Relaxed crystal structures

GdMgTl (P-62m), relaxed in r2SCAN:
{"group": "P-62m", "cell": {"a": 7.591, "c": 4.666}, "sites": [["Gd", "3f", 0.5713, 0, 0], ["Mg", "3g", 0.2428, 0, 0.5], ["Tl", "2d", "1/3", "2/3", 0.5], ["Tl", "1a", 0, 0, 0]]}

GdPdTl (P-62m), relaxed in r2SCAN:
{"group": "P-62m", "cell": {"a": 7.797, "c": 3.866}, "sites": [["Gd", "3f", 0.5958, 0, 0], ["Tl", "3g", 0.2643, 0, 0.5], ["Pd", "2d", "1/3", "2/3", 0.5], ["Pd", "1a", 0, 0, 0]]}

GdMgTl2 (P4/mmm), relaxed in r2SCAN:
{"group": "P4/mmm", "cell": {"a": 4.747, "c": 4.494}, "sites": [["Gd", "1a", 0, 0, 0], ["Mg", "1c", 0.5, 0.5, 0], ["Tl", "2e", 0, 0.5, 0.5]]}

GdMg4Tl3 (Amm2), relaxed in r2SCAN:
{"group": "Amm2", "cell": {"a": 4.955, "b": 6.493, "c": 12.336}, "sites": [["Gd", "2a", 0, 0, 0], ["Mg", "2b", 0.5, 0, 0.1658], ["Mg", "2b", 0.5, 0, 0.6219], ["Mg", "4e", 0.5, 0.2452, 0.8853], ["Tl", "2a", 0, 0, 0.4668], ["Tl", "4d", 0, 0.2401, 0.7343]]}

GdMg4Tl3 (P4/mmm), relaxed in r2SCAN:
{"group": "P4/mmm", "cell": {"a": 6.631, "c": 4.496}, "sites": [["Gd", "1a", 0, 0, 0], ["Tl", "2f", 0, 0.5, 0], ["Tl", "1c", 0.5, 0.5, 0], ["Mg", "4k", 0.2523, 0.2523, 0.5]]}

GdMg3Tl4 (P4/mmm), relaxed in r2SCAN:
{"group": "P4/mmm", "cell": {"a": 7.361, "c": 3.646}, "sites": [["Gd", "1a", 0, 0, 0], ["Mg", "2f", 0, 0.5, 0], ["Mg", "1c", 0.5, 0.5, 0], ["Tl", "4k", 0.2617, 0.2617, 0.5]]}

GdMg2Tl5 (P4/mmm), relaxed in r2SCAN:
{"group": "P4/mmm", "cell": {"a": 7.471, "c": 3.807}, "sites": [["Gd", "1a", 0, 0, 0], ["Mg", "2f", 0, 0.5, 0], ["Tl", "1c", 0.5, 0.5, 0], ["Tl", "4k", 0.2512, 0.2512, 0.5]]}

GdMgTl2 (Fm-3m), relaxed in LDA:
{"group": "Fm-3m", "cell": {"a": 7.268}, "sites": [["Gd", "4a", 0, 0, 0], ["Mg", "4b", 0.5, 0.5, 0.5], ["Tl", "8c", 0.25, 0.25, 0.25]]}

Gd2Mg3Tl3 (Fmmm), relaxed in r2SCAN:
{"group": "Fmmm", "cell": {"a": 9.363, "b": 9.001, "c": 9.548}, "sites": [["Tl", "4a", 0, 0, 0], ["Mg", "4b", 0, 0, 0.5], ["Gd", "8c", 0, 0.25, 0.25], ["Tl", "8d", 0.25, 0, 0.25], ["Mg", "8e", 0.25, 0.25, 0]]}

Gd2Mg3Tl3 (Cmmm), relaxed in LDA:
{"group": "Cmmm", "cell": {"a": 9.215, "b": 8.736, "c": 4.686}, "sites": [["Tl", "2a", 0, 0, 0], ["Mg", "2b", 0.5, 0, 0], ["Mg", "4e", 0.25, 0.25, 0], ["Gd", "4j", 0, 0.2379, 0.5], ["Tl", "4h", 0.2676, 0, 0.5]]}

Gd2Mg3Tl3 (Fmmm), relaxed in LDA:
{"group": "Fmmm", "cell": {"a": 9.227, "b": 8.705, "c": 9.38}, "sites": [["Tl", "4a", 0, 0, 0], ["Mg", "4b", 0, 0, 0.5], ["Gd", "8c", 0, 0.25, 0.25], ["Tl", "8d", 0.25, 0, 0.25], ["Mg", "8e", 0.25, 0.25, 0]]}

Gd3Mg5Tl4 (P2/m), relaxed in LDA:
{"group": "P2/m", "cell": {"a": 6.329, "b": 4.707, "c": 9.853, "beta": 105.84}, "sites": [["Tl", "1a", 0, 0, 0], ["Mg", "2m", 0.6825, 0, 0.3384], ["Mg", "1d", 0.5, 0, 0], ["Mg", "2m", 0.1783, 0, 0.33], ["Gd", "2n", 0.1532, 0.5, 0.8369], ["Gd", "1h", 0.5, 0.5, 0.5], ["Tl", "2n", 0.3593, 0.5, 0.1742], ["Tl", "1f", 0, 0.5, 0.5]]}

Gd3Mg5Tl4 (P2/m), relaxed in r2SCAN:
{"group": "P2/m", "cell": {"a": 6.469, "b": 4.795, "c": 10.112, "beta": 106.17}, "sites": [["Tl", "1a", 0, 0, 0], ["Mg", "2m", 0.683, 0, 0.3382], ["Mg", "1d", 0.5, 0, 0], ["Mg", "2m", 0.1787, 0, 0.3315], ["Gd", "2n", 0.1519, 0.5, 0.8372], ["Gd", "1h", 0.5, 0.5, 0.5], ["Tl", "2n", 0.3615, 0.5, 0.1751], ["Tl", "1f", 0, 0.5, 0.5]]}

Gd2Mg3Tl3 (Cmmm), relaxed in r2SCAN:
{"group": "Cmmm", "cell": {"a": 9.367, "b": 9.022, "c": 4.764}, "sites": [["Tl", "2a", 0, 0, 0], ["Mg", "2b", 0.5, 0, 0], ["Mg", "4e", 0.25, 0.25, 0], ["Gd", "4j", 0, 0.2375, 0.5], ["Tl", "4h", 0.2687, 0, 0.5]]}
